Relaxed surfaces of CaNi4P2 (P42/mnm)

Miller indices refer to the conventional cell with roughly a = 7.1 Å, c = 3.6 Å. A slab's termination, or an adsorbate's site, needn't be the most stable one. Unless it was free, the lattice is the bulk crystal's, which may come from another functional.

A (211) slab (10 Ca, 40 Ni and 20 P atoms), relaxed in r2SCAN:
70
Lattice="7.9409 0 0 -3.102 9.5071 0 0 0 26.0037" pbc="T T F"
P 4.197 1.368 7.75
Ca -0.81 8.847 7.828
Ni 2.168 8.971 7.756
P 0.196 1.311 7.86
Ca 4.839 4.183 7.933
Ni 3.506 6.901 8.044
Ni 2.183 2.327 8.171
Ni 1.867 4.918 8.449
Ni -0.078 3.388 8.497
P 1.403 7.078 8.536
Ni -0.44 5.889 8.647
Ni 6.144 1.558 8.831
P 5.514 6.853 8.905
Ni 4.41 8.961 9.018
Ni 3.802 1.549 9.943
P 2.674 3.556 9.962
Ni 2.015 8.89 10.125
P 6.52 3.304 10.205
Ni 0.595 4.509 10.546
Ni -1.769 5.468 10.643
Ca 3.267 6.269 10.635
Ca 0.883 1.518 10.654
Ni 0.386 7.041 10.661
Ni -1.97 8.008 10.819
P -0.04 9.214 11.022
Ni 4.55 3.599 11.232
P 3.967 8.966 11.29
Ni 5.899 1.419 11.397
Ni 2.241 3.659 12.221
Ni 3.534 1.477 12.429
P 1.093 5.639 12.392
P 5.048 5.372 12.594
Ni -0.926 6.576 12.791
Ca -0.683 3.586 13.002
Ni 4.655 7.579 13.012
Ca 1.737 8.34 13.002
Ni -1.181 9.1 12.992
Ni 7.502 0.596 13.213
P 1.528 1.8 13.41
P 5.483 1.533 13.612
Ni 3.042 5.695 13.574
Ni 4.334 3.513 13.783
Ni 0.677 5.754 14.606
P -0.493 7.714 14.714
Ni 2.026 3.574 14.772
P 3.514 7.465 14.982
Ni -2.497 8.671 15.185
Ni 6.19 0.131 15.342
Ca 3.309 0.903 15.369
Ni 0.404 1.704 15.361
Ca 5.693 5.654 15.35
Ni 5.981 2.663 15.458
P 0.056 3.868 15.799
Ni 1.459 7.789 15.879
P 3.901 3.616 16.041
Ni 2.774 5.623 16.06
Ni -0.936 7.718 16.985
P 1.061 0.319 17.099
Ni 0.432 5.614 17.173
Ni 7.016 1.283 17.357
P 5.172 0.094 17.468
Ni 6.654 3.784 17.507
Ni 4.708 2.255 17.555
Ni 4.393 4.845 17.833
Ni 3.07 0.271 17.96
Ca 1.737 2.989 18.07
P -1.561 5.861 18.144
Ni 1.306 7.708 18.248
Ca 4.284 7.832 18.176
P 2.379 5.804 18.254

A (221) slab (12 Ca, 48 Ni and 24 P atoms), relaxed in r2SCAN with the first 30 atoms held:
84
Lattice="10.0003 0 0 4.9263 8.7028 0 0 0 27.0848" pbc="T T F"
P 6.137 3.578 11.39
Ca 10 5.831 11.602
P 13.863 8.083 11.814
Ni 12.929 6.062 12.28
Ni 11.645 8.265 12.28
Ni 4.234 0.045 12.638
Ca 1.305 0.761 12.625
Ni 8.378 1.478 12.613
P 9.906 3.162 12.625
Ni 2.124 3.662 12.638
Ni 5.413 6.563 12.613
P 7.632 7.063 12.625
Ni 5.893 1.96 12.97
Ni 4.609 4.163 12.97
P 3.674 2.142 13.436
Ca 7.537 4.394 13.648
P 11.4 6.647 13.86
Ni 10.465 4.626 14.326
Ni 9.181 6.828 14.326
Ni 5.914 0.041 14.659
P 7.443 1.726 14.671
Ni 9.662 2.226 14.684
Ni 2.95 5.127 14.659
P 5.169 5.627 14.671
Ni 6.697 7.311 14.684
Ca 13.769 8.028 14.671
Ni 3.43 0.524 15.016
Ni 2.146 2.727 15.016
P 1.211 0.706 15.483
Ca 5.074 2.958 15.695
Ca 0.121 0.07 7.412
P 3.765 2.195 7.71
Ca 6.27 3.656 8.16
Ni 2.977 0.264 8.423
Ni 1.696 2.461 8.423
P 7.671 1.289 8.541
P 4.901 6.041 8.541
Ni 5.392 0.858 8.592
Ni 3.403 4.27 8.592
Ni 9.188 2.913 8.696
Ni 7.061 6.561 8.696
Ni 10.814 4.729 9.033
Ni 9.443 7.081 9.033
P 8.639 5.037 9.136
Ca 12.41 7.235 9.303
P 1.36 0.793 9.789
Ni 9.181 0.987 10.249
Ni 5.382 7.504 10.249
Ni 6.723 1.506 10.626
Ca 3.789 2.209 10.604
P 12.395 4.63 10.576
Ni 4.623 5.109 10.626
P 10.135 8.506 10.576
Ni 10.839 2.881 10.653
Ni 7.847 8.013 10.653
Ni 8.355 3.42 10.934
Ni 7.092 5.586 10.934
P 8.919 5.2 15.921
Ni 7.974 3.2 16.354
Ni 6.712 5.363 16.354
Ni 10.439 3.701 16.612
Ni 8.363 7.261 16.612
P 4.929 0.286 16.731
Ni 7.23 0.765 16.653
P 2.676 4.148 16.731
Ni 4.227 5.915 16.653
Ca 11.3 6.588 16.697
Ni 9.691 1.288 17.058
Ni 5.895 7.799 17.058
P 13.778 8.033 17.663
Ca 2.577 1.502 18.134
P 6.425 3.746 18.149
Ni 5.58 1.705 18.267
Ni 4.233 4.016 18.267
Ni 7.965 2.236 18.584
P 10.076 2.833 18.635
Ni 5.869 5.831 18.584
P 7.429 7.373 18.635
Ni 11.594 4.511 18.675
Ni 9.637 7.867 18.675
Ni 13.319 6.285 18.855
Ni 12.03 8.495 18.855
Ca 8.737 5.094 19.467
P 11.261 6.566 19.593

A (100) slab (8 Ca, 32 Ni and 16 P atoms), relaxed in r2SCAN:
56
Lattice="7.0189 0 0 0 7.1233 0 0 0 29.2666" pbc="T T F"
Ca 1.755 3.475 7.488
Ni 0.049 6.102 8.387
Ni 3.461 6.102 8.387
Ni 5.264 0.605 8.835
Ni 1.755 0.677 8.809
P 3.531 1.958 9.066
P 6.997 1.958 9.066
P 5.264 5.406 9.322
P 1.755 5.441 9.466
Ni 3.532 4.075 9.862
Ni 6.996 4.075 9.862
Ni 5.264 2.403 10.537
Ni 1.755 2.408 10.555
Ca 3.518 7.121 11.069
Ca 7.011 7.121 11.069
Ni 1.755 4.728 11.633
Ni 5.264 4.744 11.607
Ni 3.517 2.975 12.265
Ni 7.011 2.975 12.265
P 1.755 1.583 12.686
P 5.264 1.586 12.688
P 3.513 5.151 13.032
P 7.015 5.151 13.032
Ni 1.755 6.533 13.439
Ni 5.264 6.535 13.436
Ni 0.003 1.173 14.065
Ni 3.506 1.173 14.065
Ca 1.755 3.563 14.629
Ca 5.264 3.561 14.638
Ni 3.512 5.95 15.201
Ni 7.016 5.95 15.201
Ni 1.755 0.589 15.831
Ni 5.264 0.59 15.828
P 0.004 1.972 16.235
P 3.506 1.972 16.235
P 1.755 5.537 16.579
P 5.264 5.541 16.581
Ni 0.008 4.149 17.001
Ni 3.502 4.149 17.001
Ni 5.264 2.396 17.634
Ni 1.755 2.38 17.66
Ca 0.008 0.002 18.198
Ca 3.501 0.002 18.198
Ni 1.755 4.721 18.73
Ni 5.264 4.716 18.712
Ni 0.023 3.048 19.405
Ni 3.487 3.048 19.405
P 5.264 1.682 19.801
P 1.755 1.718 19.945
P 0.022 5.166 20.201
P 3.488 5.166 20.201
Ni 1.755 6.518 20.431
Ni 5.264 6.446 20.458
Ni 3.558 1.021 20.879
Ni 6.97 1.021 20.879
Ca 5.264 3.648 21.778

A (201) slab (10 Ca, 40 Ni and 20 P atoms), relaxed in r2SCAN:
70
Lattice="7.1233 0 0 0 10.0003 0 0 0 27.1128" pbc="T T F"
Ca 7.058 5.007 7.673
Ni 6.057 0.358 7.841
Ni 6.639 7.932 7.793
P 5.63 2.508 7.877
P 1.606 7.412 8.059
Ni 0.538 2.042 8.545
Ni 1.102 9.549 8.589
Ni 4.189 4.007 8.808
Ca 3.436 1.128 8.865
Ni 4.751 6.554 8.889
P 5.047 8.758 8.98
P 1.977 3.574 9.185
Ni 2.361 5.766 9.457
Ni 2.979 8.223 9.576
Ni 5.933 2.794 10.146
Ni 6.556 0.347 10.174
P 5.555 5.026 10.24
Ca 7.109 7.418 10.453
P 1.671 9.78 10.651
Ni 0.582 4.462 10.794
Ni 1.222 2 10.865
Ni 4.714 9.006 11.232
Ni 4.115 6.532 11.281
P 5.11 1.236 11.587
Ca 3.55 3.616 11.624
P 1.96 5.981 11.767
Ni 3.005 0.706 12.148
Ni 2.393 8.202 12.108
Ni 6.553 2.765 12.541
Ni 5.949 5.254 12.471
P 5.519 7.482 12.794
Ca 7.113 9.863 12.964
P 1.597 2.227 13.082
Ni 1.182 4.448 13.3
Ni 0.584 6.925 13.347
Ni 4.744 1.488 13.812
Ni 4.146 9.012 13.766
P 5.159 3.709 14.031
Ca 3.551 6.073 14.149
P 1.957 8.455 14.319
Ni 2.388 0.682 14.642
Ni 2.991 3.171 14.572
Ni 6.567 5.231 14.965
Ni 5.955 7.735 15.005
P 5.522 9.956 15.346
Ca 7.112 2.32 15.489
P 1.549 4.7 15.526
Ni 0.553 9.405 15.832
Ni 1.153 6.931 15.881
Ni 4.784 3.936 16.248
Ni 4.144 1.474 16.318
P 5.233 6.157 16.462
Ca 3.547 8.519 16.66
P 1.993 0.91 16.872
Ni 2.995 5.589 16.939
Ni 2.372 3.142 16.967
Ni 6.541 7.714 17.536
Ni 5.923 0.17 17.656
P 5.538 2.363 17.928
P 1.485 7.179 18.133
Ca 6.997 4.809 18.248
Ni 1.189 9.383 18.224
Ni 0.628 1.929 18.304
Ni 4.664 6.388 18.524
Ni 4.1 3.894 18.568
P 5.167 8.525 19.054
P 2.069 3.428 19.236
Ni 2.496 5.579 19.272
Ni 3.077 8.005 19.32
Ca 3.496 0.93 19.44
